Relaxed structures from a DFT study of an adlayer of NO on Mo(110)

They can include metastable forms and reference structures, such as a clean host or a free molecule. Learned potentials proposed many of the starting structures, and made any amorphous part.

A slab (Mo64N18O18), relaxed in rev-vdW-DF2 with the first 32 atoms held:
100
Lattice="10.9074 0 0 -3.6358 10.2836 0 0 0 25" pbc="T T F"
Mo 0 0 6
Mo 2.727 0 6
Mo 5.454 0 6
Mo 8.181 0 6
Mo -0.909 2.571 6
Mo 1.818 2.571 6
Mo 4.545 2.571 6
Mo 7.272 2.571 6
Mo -1.818 5.142 6
Mo 0.909 5.142 6
Mo 3.636 5.142 6
Mo 6.363 5.142 6
Mo -2.727 7.713 6
Mo 0 7.713 6
Mo 2.727 7.713 6
Mo 5.454 7.713 6
Mo 0.909 1.285 8.226
Mo 3.636 1.285 8.226
Mo 6.363 1.285 8.226
Mo 9.089 1.285 8.226
Mo 0 3.856 8.226
Mo 2.727 3.856 8.226
Mo 5.454 3.856 8.226
Mo 8.181 3.856 8.226
Mo -0.909 6.427 8.226
Mo 1.818 6.427 8.226
Mo 4.545 6.427 8.226
Mo 7.272 6.427 8.226
Mo -1.818 8.998 8.226
Mo 0.909 8.998 8.226
Mo 3.636 8.998 8.226
Mo 6.363 8.998 8.226
Mo 2.733 0.008 10.442
Mo 10.894 0.006 10.439
Mo 1.819 2.567 10.422
Mo 3.635 5.145 10.423
Mo -2.704 7.715 10.449
Mo -0.003 7.72 10.448
Mo 2.721 7.704 10.441
Mo 5.467 7.705 10.438
Mo 1.82 10.275 10.447
Mo 4.521 10.281 10.448
Mo 4.56 2.583 10.472
Mo 7.281 2.559 10.483
Mo 9.971 2.559 10.457
Mo 0.894 5.129 10.472
Mo 6.39 5.153 10.458
Mo 9.08 5.153 10.479
Mo 6.361 8.997 12.628
Mo 0.898 1.299 12.698
Mo 3.598 1.27 12.68
Mo 0.039 3.852 12.68
Mo 2.727 3.855 12.733
Mo 5.417 3.856 12.684
Mo 1.854 6.441 12.679
Mo 4.553 6.41 12.698
Mo -1.848 9.02 12.701
Mo 0.908 8.996 12.728
Mo 3.664 8.972 12.699
Mo 6.332 1.274 12.78
Mo 9.099 1.254 12.817
Mo 8.185 3.859 12.764
Mo -0.883 6.43 12.783
Mo 7.258 6.456 12.818
N 4.828 0.88 14.232
N 2.277 1.364 14.225
N 6.253 2.852 14.232
N 1.416 3.823 14.246
N 4.033 3.877 14.248
N -0.811 4.846 14.229
N 3.175 6.333 14.224
N 0.621 6.814 14.233
N 2.303 8.871 14.239
N 5.048 8.879 14.216
N -0.487 9.107 14.24
N 7.673 9.103 14.217
N 7.586 0.696 14.257
N -0.341 1.244 14.297
N 8.784 2.747 14.312
N 7.569 4.954 14.314
N 5.792 6.457 14.297
N -2.136 7.005 14.26
O 4.817 0.793 15.425
O 2.29 1.392 15.421
O 6.295 2.862 15.426
O 1.373 3.794 15.442
O 4.075 3.901 15.444
O -0.851 4.836 15.425
O 3.161 6.303 15.421
O 0.634 6.899 15.427
O 2.305 8.833 15.431
O 5.072 8.853 15.408
O -0.489 9.143 15.432
O 7.648 9.129 15.409
O 7.562 0.606 15.451
O -0.313 1.233 15.488
O 8.819 2.757 15.496
O 7.532 4.943 15.498
O 5.763 6.466 15.489
O -2.112 7.094 15.454

A slab (Mo64N18O18), relaxed in rev-vdW-DF2 with the first 32 atoms held:
100
Lattice="10.9074 0 0 -3.6358 10.2836 0 0 0 25" pbc="T T F"
Mo 0 0 6
Mo 2.727 0 6
Mo 5.454 0 6
Mo 8.181 0 6
Mo -0.909 2.571 6
Mo 1.818 2.571 6
Mo 4.545 2.571 6
Mo 7.272 2.571 6
Mo -1.818 5.142 6
Mo 0.909 5.142 6
Mo 3.636 5.142 6
Mo 6.363 5.142 6
Mo -2.727 7.713 6
Mo 0 7.713 6
Mo 2.727 7.713 6
Mo 5.454 7.713 6
Mo 0.909 1.285 8.226
Mo 3.636 1.285 8.226
Mo 6.363 1.285 8.226
Mo 9.089 1.285 8.226
Mo 0 3.856 8.226
Mo 2.727 3.856 8.226
Mo 5.454 3.856 8.226
Mo 8.181 3.856 8.226
Mo -0.909 6.427 8.226
Mo 1.818 6.427 8.226
Mo 4.545 6.427 8.226
Mo 7.272 6.427 8.226
Mo -1.818 8.998 8.226
Mo 0.909 8.998 8.226
Mo 3.636 8.998 8.226
Mo 6.363 8.998 8.226
Mo 0.006 0.009 10.441
Mo 8.167 0.007 10.438
Mo -0.907 2.568 10.422
Mo 0.909 5.146 10.423
Mo -2.729 7.722 10.448
Mo -0.006 7.705 10.441
Mo 2.741 7.706 10.438
Mo 5.478 7.716 10.449
Mo -0.906 10.276 10.448
Mo 1.795 10.282 10.449
Mo 1.833 2.584 10.472
Mo 4.555 2.56 10.48
Mo 7.245 2.56 10.457
Mo 9.075 5.129 10.471
Mo 3.664 5.154 10.458
Mo 6.354 5.154 10.481
Mo 3.635 8.998 12.628
Mo 0.872 1.272 12.679
Mo 9.08 1.302 12.698
Mo 0.001 3.857 12.733
Mo 2.69 3.859 12.682
Mo 8.22 3.856 12.682
Mo -0.871 6.443 12.679
Mo 1.829 6.413 12.7
Mo -1.819 8.999 12.727
Mo 0.937 8.975 12.699
Mo 6.333 9.024 12.7
Mo 3.609 1.28 12.783
Mo 6.376 1.257 12.818
Mo 5.454 3.856 12.764
Mo 7.301 6.437 12.781
Mo 4.534 6.458 12.819
N 2.104 0.894 14.233
N -0.448 1.376 14.224
N 3.535 2.861 14.231
N -1.306 3.834 14.248
N 1.311 3.888 14.246
N 7.38 4.858 14.231
N 0.449 6.345 14.225
N -2.102 6.83 14.231
N -0.423 8.886 14.239
N 2.32 8.883 14.215
N -3.214 9.121 14.239
N 4.945 9.108 14.217
N 4.865 0.706 14.259
N 7.84 1.247 14.297
N 6.065 2.757 14.313
N 4.851 4.962 14.313
N 3.068 6.463 14.298
N 6.048 7.014 14.258
O 2.091 0.808 15.426
O -0.435 1.407 15.42
O 3.576 2.872 15.427
O -1.348 3.809 15.443
O 1.353 3.917 15.442
O 7.34 4.848 15.426
O 0.436 6.318 15.421
O -2.09 6.918 15.425
O -0.421 8.85 15.431
O 2.345 8.857 15.408
O 4.921 9.133 15.409
O -3.215 9.159 15.431
O 4.84 0.616 15.454
O 7.869 1.237 15.489
O 6.103 2.768 15.497
O 4.816 4.951 15.497
O 3.041 6.474 15.49
O 6.073 7.103 15.453

A slab (Mo64N18O18), relaxed in rev-vdW-DF2 with the first 32 atoms held:
100
Lattice="10.9074 0 0 -3.6358 10.2836 0 0 0 25" pbc="T T F"
Mo 0 0 6
Mo 2.727 0 6
Mo 5.454 0 6
Mo 8.181 0 6
Mo -0.909 2.571 6
Mo 1.818 2.571 6
Mo 4.545 2.571 6
Mo 7.272 2.571 6
Mo -1.818 5.142 6
Mo 0.909 5.142 6
Mo 3.636 5.142 6
Mo 6.363 5.142 6
Mo -2.727 7.713 6
Mo 0 7.713 6
Mo 2.727 7.713 6
Mo 5.454 7.713 6
Mo 0.909 1.285 8.226
Mo 3.636 1.285 8.226
Mo 6.363 1.285 8.226
Mo 9.089 1.285 8.226
Mo 0 3.856 8.226
Mo 2.727 3.856 8.226
Mo 5.454 3.856 8.226
Mo 8.181 3.856 8.226
Mo -0.909 6.427 8.226
Mo 1.818 6.427 8.226
Mo 4.545 6.427 8.226
Mo 7.272 6.427 8.226
Mo -1.818 8.998 8.226
Mo 0.909 8.998 8.226
Mo 3.636 8.998 8.226
Mo 6.363 8.998 8.226
Mo 2.721 0.023 10.449
Mo 1.826 2.571 10.448
Mo 4.551 2.579 10.441
Mo 7.268 2.571 10.423
Mo -1.815 5.142 10.422
Mo 0.903 5.133 10.441
Mo 3.627 5.141 10.448
Mo -0.011 7.723 10.439
Mo 2.732 7.69 10.449
Mo 1.829 10.273 10.438
Mo 9.991 2.553 10.472
Mo 6.37 5.16 10.472
Mo -2.725 7.743 10.457
Mo 5.439 7.718 10.481
Mo -3.622 10.279 10.48
Mo 4.543 10.254 10.458
Mo 0.909 8.998 12.629
Mo 3.668 1.266 12.7
Mo 6.38 1.281 12.699
Mo 9.075 1.321 12.682
Mo 5.453 3.817 12.679
Mo 0.001 3.897 12.68
Mo 2.727 3.856 12.728
Mo 8.181 3.857 12.733
Mo -0.927 6.432 12.698
Mo 1.785 6.446 12.7
Mo 7.286 6.393 12.683
Mo 0.906 1.314 12.781
Mo 4.547 6.397 12.782
Mo -1.785 8.997 12.818
Mo 3.604 8.999 12.818
Mo 6.363 8.999 12.764
N 10.297 0.857 14.23
N 3.303 2.58 14.24
N 5.991 2.607 14.224
N 8.595 2.616 14.247
N 0.771 2.861 14.233
N 4.681 4.85 14.233
N -0.533 5.109 14.224
N 2.15 5.131 14.24
N 7.771 5.099 14.247
N 6.063 6.853 14.231
N 1.241 7.724 14.217
N 0.578 10.273 14.217
N 6.746 0.098 14.297
N 1.867 0.324 14.258
N 3.586 7.387 14.258
N -1.291 7.618 14.297
N 7.605 8.793 14.313
N 5.119 9.201 14.312
O 10.301 0.815 15.425
O 3.338 2.591 15.432
O 6.015 2.63 15.42
O 8.585 2.568 15.443
O 0.847 2.901 15.426
O 4.604 4.81 15.426
O -0.555 5.087 15.42
O 2.114 5.12 15.432
O 7.782 5.148 15.443
O 6.058 6.894 15.426
O 1.208 7.738 15.409
O 0.61 10.259 15.409
O 6.727 0.12 15.489
O 1.943 0.377 15.452
O 3.51 7.334 15.452
O -1.272 7.594 15.489
O 7.607 8.755 15.497
O 5.118 9.238 15.497

A slab (Mo64N20O20), relaxed in rev-vdW-DF2 with the first 32 atoms held:
104
Lattice="10.9074 0 0 -3.6358 10.2836 0 0 0 25" pbc="T T F"
Mo 0 0 6
Mo 2.727 0 6
Mo 5.454 0 6
Mo 8.181 0 6
Mo -0.909 2.571 6
Mo 1.818 2.571 6
Mo 4.545 2.571 6
Mo 7.272 2.571 6
Mo -1.818 5.142 6
Mo 0.909 5.142 6
Mo 3.636 5.142 6
Mo 6.363 5.142 6
Mo -2.727 7.713 6
Mo 0 7.713 6
Mo 2.727 7.713 6
Mo 5.454 7.713 6
Mo 0.909 1.285 8.226
Mo 3.636 1.285 8.226
Mo 6.363 1.285 8.226
Mo 9.089 1.285 8.226
Mo 0 3.856 8.226
Mo 2.727 3.856 8.226
Mo 5.454 3.856 8.226
Mo 8.181 3.856 8.226
Mo -0.909 6.427 8.226
Mo 1.818 6.427 8.226
Mo 4.545 6.427 8.226
Mo 7.272 6.427 8.226
Mo -1.818 8.998 8.226
Mo 0.909 8.998 8.226
Mo 3.636 8.998 8.226
Mo 6.363 8.998 8.226
Mo 2.7 0.001 10.445
Mo 5.427 0.001 10.445
Mo 8.153 0.001 10.445
Mo 10.88 0.001 10.445
Mo -2.699 7.714 10.444
Mo 0.028 7.714 10.443
Mo 2.755 7.714 10.444
Mo 5.482 7.714 10.444
Mo 1.809 2.557 10.453
Mo 4.536 2.557 10.453
Mo 7.263 2.557 10.453
Mo 9.99 2.557 10.454
Mo -1.809 5.157 10.454
Mo 0.918 5.157 10.454
Mo 3.645 5.157 10.454
Mo 6.371 5.157 10.454
Mo -0.001 3.857 12.68
Mo 2.726 3.858 12.68
Mo 5.452 3.857 12.68
Mo 8.179 3.857 12.68
Mo -1.817 9 12.681
Mo 0.91 9 12.681
Mo 3.637 9 12.682
Mo 6.364 9 12.682
Mo 0.799 1.262 12.77
Mo 3.526 1.263 12.77
Mo 6.253 1.263 12.769
Mo 8.98 1.262 12.77
Mo -0.798 6.455 12.766
Mo 1.929 6.454 12.767
Mo 4.656 6.453 12.766
Mo 7.383 6.454 12.765
N 0.654 2.794 14.233
N 3.382 2.794 14.232
N 6.109 2.793 14.233
N 8.835 2.793 14.233
N -0.653 4.925 14.231
N 2.075 4.926 14.231
N 4.801 4.926 14.231
N 7.528 4.926 14.23
N -2.055 6.934 14.248
N 0.672 6.934 14.249
N 3.4 6.935 14.249
N 6.127 6.935 14.248
N -3.18 9.004 14.226
N -0.454 9.003 14.226
N 2.272 9.002 14.226
N 5 9.003 14.227
N 2.058 0.787 14.252
N 4.784 0.786 14.252
N 7.51 0.785 14.252
N 10.238 0.786 14.253
O 2.039 0.727 15.444
O 4.765 0.726 15.444
O 7.491 0.725 15.444
O 10.219 0.726 15.444
O 0.725 2.819 15.422
O 3.453 2.82 15.422
O 6.179 2.819 15.422
O 8.905 2.819 15.423
O -0.723 4.902 15.42
O 2.005 4.902 15.421
O 4.732 4.902 15.42
O 7.458 4.902 15.42
O -2.037 6.994 15.44
O 0.689 6.993 15.441
O 3.418 6.994 15.441
O 6.145 6.994 15.44
O -3.179 9.004 15.414
O -0.453 9.003 15.413
O 2.272 9.002 15.414
O 5.001 9.004 15.414

A slab (Mo64N20O20), relaxed in rev-vdW-DF2 with the first 32 atoms held:
104
Lattice="10.9074 0 0 -3.6358 10.2836 0 0 0 25" pbc="T T F"
Mo 0 0 6
Mo 2.727 0 6
Mo 5.454 0 6
Mo 8.181 0 6
Mo -0.909 2.571 6
Mo 1.818 2.571 6
Mo 4.545 2.571 6
Mo 7.272 2.571 6
Mo -1.818 5.142 6
Mo 0.909 5.142 6
Mo 3.636 5.142 6
Mo 6.363 5.142 6
Mo -2.727 7.713 6
Mo 0 7.713 6
Mo 2.727 7.713 6
Mo 5.454 7.713 6
Mo 0.909 1.285 8.226
Mo 3.636 1.285 8.226
Mo 6.363 1.285 8.226
Mo 9.089 1.285 8.226
Mo 0 3.856 8.226
Mo 2.727 3.856 8.226
Mo 5.454 3.856 8.226
Mo 8.181 3.856 8.226
Mo -0.909 6.427 8.226
Mo 1.818 6.427 8.226
Mo 4.545 6.427 8.226
Mo 7.272 6.427 8.226
Mo -1.818 8.998 8.226
Mo 0.909 8.998 8.226
Mo 3.636 8.998 8.226
Mo 6.363 8.998 8.226
Mo -0.001 0.065 10.414
Mo 4.548 2.507 10.416
Mo -0.91 2.636 10.414
Mo 3.639 5.078 10.416
Mo -1.819 5.207 10.414
Mo 2.731 7.648 10.416
Mo -2.728 7.778 10.414
Mo 1.822 10.22 10.416
Mo 2.728 0.001 10.463
Mo 8.181 0.002 10.51
Mo 1.819 2.572 10.463
Mo 7.271 2.573 10.51
Mo 0.91 5.142 10.463
Mo 6.363 5.144 10.51
Mo 0.001 7.713 10.463
Mo 5.454 7.715 10.51
Mo 6.399 0.888 12.722
Mo 3.673 1.201 12.746
Mo 0.873 1.367 12.747
Mo 9.058 1.68 12.715
Mo 5.49 3.459 12.722
Mo 2.764 3.771 12.746
Mo -0.036 3.938 12.746
Mo 8.149 4.251 12.715
Mo 4.581 6.03 12.722
Mo 1.855 6.342 12.746
Mo -0.945 6.509 12.746
Mo 7.24 6.822 12.716
Mo 3.672 8.601 12.722
Mo 0.946 8.913 12.746
Mo -1.854 9.08 12.746
Mo 6.331 9.393 12.716
N 10.112 0.66 14.165
N 7.736 1.289 14.22
N 5.361 1.92 14.173
N 9.204 3.231 14.165
N 6.827 3.859 14.22
N 4.452 4.49 14.174
N 8.294 5.801 14.165
N 5.918 6.43 14.22
N 3.543 7.062 14.174
N 7.384 8.372 14.166
N 5.009 9.002 14.22
N 2.634 9.633 14.174
N 1.584 0.207 14.268
N 2.984 2.371 14.27
N 0.675 2.778 14.268
N 2.075 4.942 14.27
N -0.234 5.35 14.268
N 1.166 7.513 14.27
N -1.144 7.92 14.268
N 0.257 10.084 14.27
O 10.133 0.677 15.374
O 7.738 1.29 15.403
O 5.337 1.899 15.381
O 9.224 3.248 15.373
O 6.829 3.86 15.403
O 4.428 4.47 15.381
O 8.315 5.818 15.374
O 5.919 6.431 15.403
O 3.519 7.042 15.381
O 7.405 8.39 15.374
O 5.011 9.003 15.403
O 2.61 9.613 15.381
O 1.597 0.231 15.455
O 2.972 2.349 15.457
O 0.688 2.802 15.455
O 2.063 4.92 15.457
O -0.221 5.373 15.455
O 1.154 7.491 15.457
O -1.13 7.943 15.455
O 0.245 10.061 15.457

A slab (Mo64N20O20), relaxed in rev-vdW-DF2 with the first 32 atoms held:
104
Lattice="10.9074 0 0 -3.6358 10.2836 0 0 0 25" pbc="T T F"
Mo 0 0 6
Mo 2.727 0 6
Mo 5.454 0 6
Mo 8.181 0 6
Mo -0.909 2.571 6
Mo 1.818 2.571 6
Mo 4.545 2.571 6
Mo 7.272 2.571 6
Mo -1.818 5.142 6
Mo 0.909 5.142 6
Mo 3.636 5.142 6
Mo 6.363 5.142 6
Mo -2.727 7.713 6
Mo 0 7.713 6
Mo 2.727 7.713 6
Mo 5.454 7.713 6
Mo 0.909 1.285 8.226
Mo 3.636 1.285 8.226
Mo 6.363 1.285 8.226
Mo 9.089 1.285 8.226
Mo 0 3.856 8.226
Mo 2.727 3.856 8.226
Mo 5.454 3.856 8.226
Mo 8.181 3.856 8.226
Mo -0.909 6.427 8.226
Mo 1.818 6.427 8.226
Mo 4.545 6.427 8.226
Mo 7.272 6.427 8.226
Mo -1.818 8.998 8.226
Mo 0.909 8.998 8.226
Mo 3.636 8.998 8.226
Mo 6.363 8.998 8.226
Mo 2.699 -0.001 10.445
Mo 5.426 -0.001 10.444
Mo 8.153 -0.001 10.445
Mo 10.88 0 10.445
Mo -2.7 7.713 10.444
Mo 0.027 7.714 10.444
Mo 2.754 7.713 10.444
Mo 5.481 7.713 10.444
Mo 1.81 2.556 10.454
Mo 4.537 2.556 10.453
Mo 7.264 2.556 10.454
Mo 9.99 2.557 10.455
Mo -1.809 5.157 10.453
Mo 0.918 5.157 10.452
Mo 3.645 5.157 10.453
Mo 6.372 5.156 10.454
Mo 0.003 3.857 12.679
Mo 2.728 3.856 12.678
Mo 5.453 3.854 12.68
Mo 8.182 3.857 12.681
Mo -1.818 8.998 12.683
Mo 0.91 8.997 12.682
Mo 3.637 8.996 12.683
Mo 6.363 8.997 12.683
Mo 0.797 1.26 12.768
Mo 3.525 1.261 12.768
Mo 6.252 1.259 12.768
Mo 8.978 1.259 12.768
Mo -0.8 6.451 12.767
Mo 1.927 6.451 12.767
Mo 4.655 6.45 12.766
Mo 7.381 6.451 12.766
N 0.653 2.79 14.231
N 3.381 2.79 14.231
N 6.107 2.79 14.232
N 8.833 2.789 14.232
N -0.658 4.921 14.231
N 2.07 4.921 14.23
N 4.798 4.921 14.23
N 7.525 4.921 14.232
N -2.056 6.93 14.25
N 0.67 6.929 14.249
N 3.398 6.93 14.248
N 6.125 6.93 14.249
N -3.181 8.997 14.228
N -0.455 8.997 14.227
N 2.272 8.996 14.228
N 4.999 8.998 14.228
N 2.055 0.781 14.25
N 4.782 0.781 14.25
N 7.508 0.78 14.25
N 10.236 0.781 14.25
O 2.038 0.721 15.442
O 4.764 0.721 15.442
O 7.49 0.721 15.442
O 10.218 0.722 15.442
O 0.723 2.814 15.421
O 3.45 2.815 15.42
O 6.177 2.814 15.421
O 8.903 2.814 15.421
O -0.729 4.896 15.42
O 1.999 4.896 15.42
O 4.726 4.897 15.42
O 7.453 4.897 15.421
O -2.037 6.989 15.441
O 0.689 6.989 15.441
O 3.416 6.989 15.44
O 6.143 6.989 15.441
O -3.181 8.997 15.415
O -0.454 8.997 15.415
O 2.272 8.996 15.415
O 5 8.997 15.416

A slab (Mo64N20O20), relaxed in rev-vdW-DF2 with the first 32 atoms held:
104
Lattice="10.9074 0 0 -3.6358 10.2836 0 0 0 25" pbc="T T F"
Mo 0 0 6
Mo 2.727 0 6
Mo 5.454 0 6
Mo 8.181 0 6
Mo -0.909 2.571 6
Mo 1.818 2.571 6
Mo 4.545 2.571 6
Mo 7.272 2.571 6
Mo -1.818 5.142 6
Mo 0.909 5.142 6
Mo 3.636 5.142 6
Mo 6.363 5.142 6
Mo -2.727 7.713 6
Mo 0 7.713 6
Mo 2.727 7.713 6
Mo 5.454 7.713 6
Mo 0.909 1.285 8.226
Mo 3.636 1.285 8.226
Mo 6.363 1.285 8.226
Mo 9.089 1.285 8.226
Mo 0 3.856 8.226
Mo 2.727 3.856 8.226
Mo 5.454 3.856 8.226
Mo 8.181 3.856 8.226
Mo -0.909 6.427 8.226
Mo 1.818 6.427 8.226
Mo 4.545 6.427 8.226
Mo 7.272 6.427 8.226
Mo -1.818 8.998 8.226
Mo 0.909 8.998 8.226
Mo 3.636 8.998 8.226
Mo 6.363 8.998 8.226
Mo -0.002 0.066 10.415
Mo 4.547 2.507 10.414
Mo -0.911 2.637 10.415
Mo 3.638 5.078 10.414
Mo -1.82 5.208 10.415
Mo 2.73 7.649 10.414
Mo -2.729 7.779 10.415
Mo 1.82 10.22 10.414
Mo 2.727 0.001 10.463
Mo 8.182 0 10.509
Mo 1.818 2.571 10.463
Mo 7.273 2.571 10.51
Mo 0.909 5.142 10.463
Mo 6.364 5.142 10.51
Mo 0 7.713 10.463
Mo 5.455 7.713 10.51
Mo 6.398 0.89 12.717
Mo 3.674 1.203 12.746
Mo 0.874 1.37 12.746
Mo 9.056 1.683 12.72
Mo 5.489 3.462 12.718
Mo 2.764 3.774 12.746
Mo -0.036 3.941 12.746
Mo 8.148 4.255 12.72
Mo 4.58 6.032 12.717
Mo 1.856 6.345 12.746
Mo -0.944 6.512 12.746
Mo 7.239 6.825 12.719
Mo 3.671 8.603 12.717
Mo 0.947 8.916 12.747
Mo -1.854 9.083 12.746
Mo 6.329 9.396 12.719
N 10.101 0.656 14.17
N 7.725 1.285 14.219
N 5.35 1.916 14.168
N 9.192 3.225 14.17
N 6.817 3.857 14.22
N 4.441 4.486 14.168
N 8.284 5.798 14.17
N 5.908 6.428 14.22
N 3.532 7.058 14.168
N 7.375 8.369 14.17
N 4.999 8.999 14.22
N 2.623 9.628 14.168
N 1.572 0.205 14.27
N 2.972 2.367 14.269
N 0.664 2.776 14.269
N 2.063 4.939 14.269
N -0.246 5.345 14.269
N 1.154 7.509 14.268
N -1.155 7.917 14.27
N 0.244 10.08 14.268
O 10.123 0.675 15.378
O 7.725 1.284 15.402
O 5.328 1.898 15.376
O 9.214 3.244 15.378
O 6.817 3.857 15.403
O 4.419 4.468 15.376
O 8.306 5.818 15.378
O 5.907 6.427 15.402
O 3.51 7.039 15.376
O 7.397 8.388 15.378
O 4.999 8.998 15.403
O 2.601 9.61 15.376
O 1.585 0.228 15.457
O 2.959 2.344 15.455
O 0.677 2.799 15.456
O 2.051 4.916 15.456
O -0.233 5.368 15.456
O 1.141 7.486 15.455
O -1.142 7.94 15.456
O 0.232 10.057 15.455
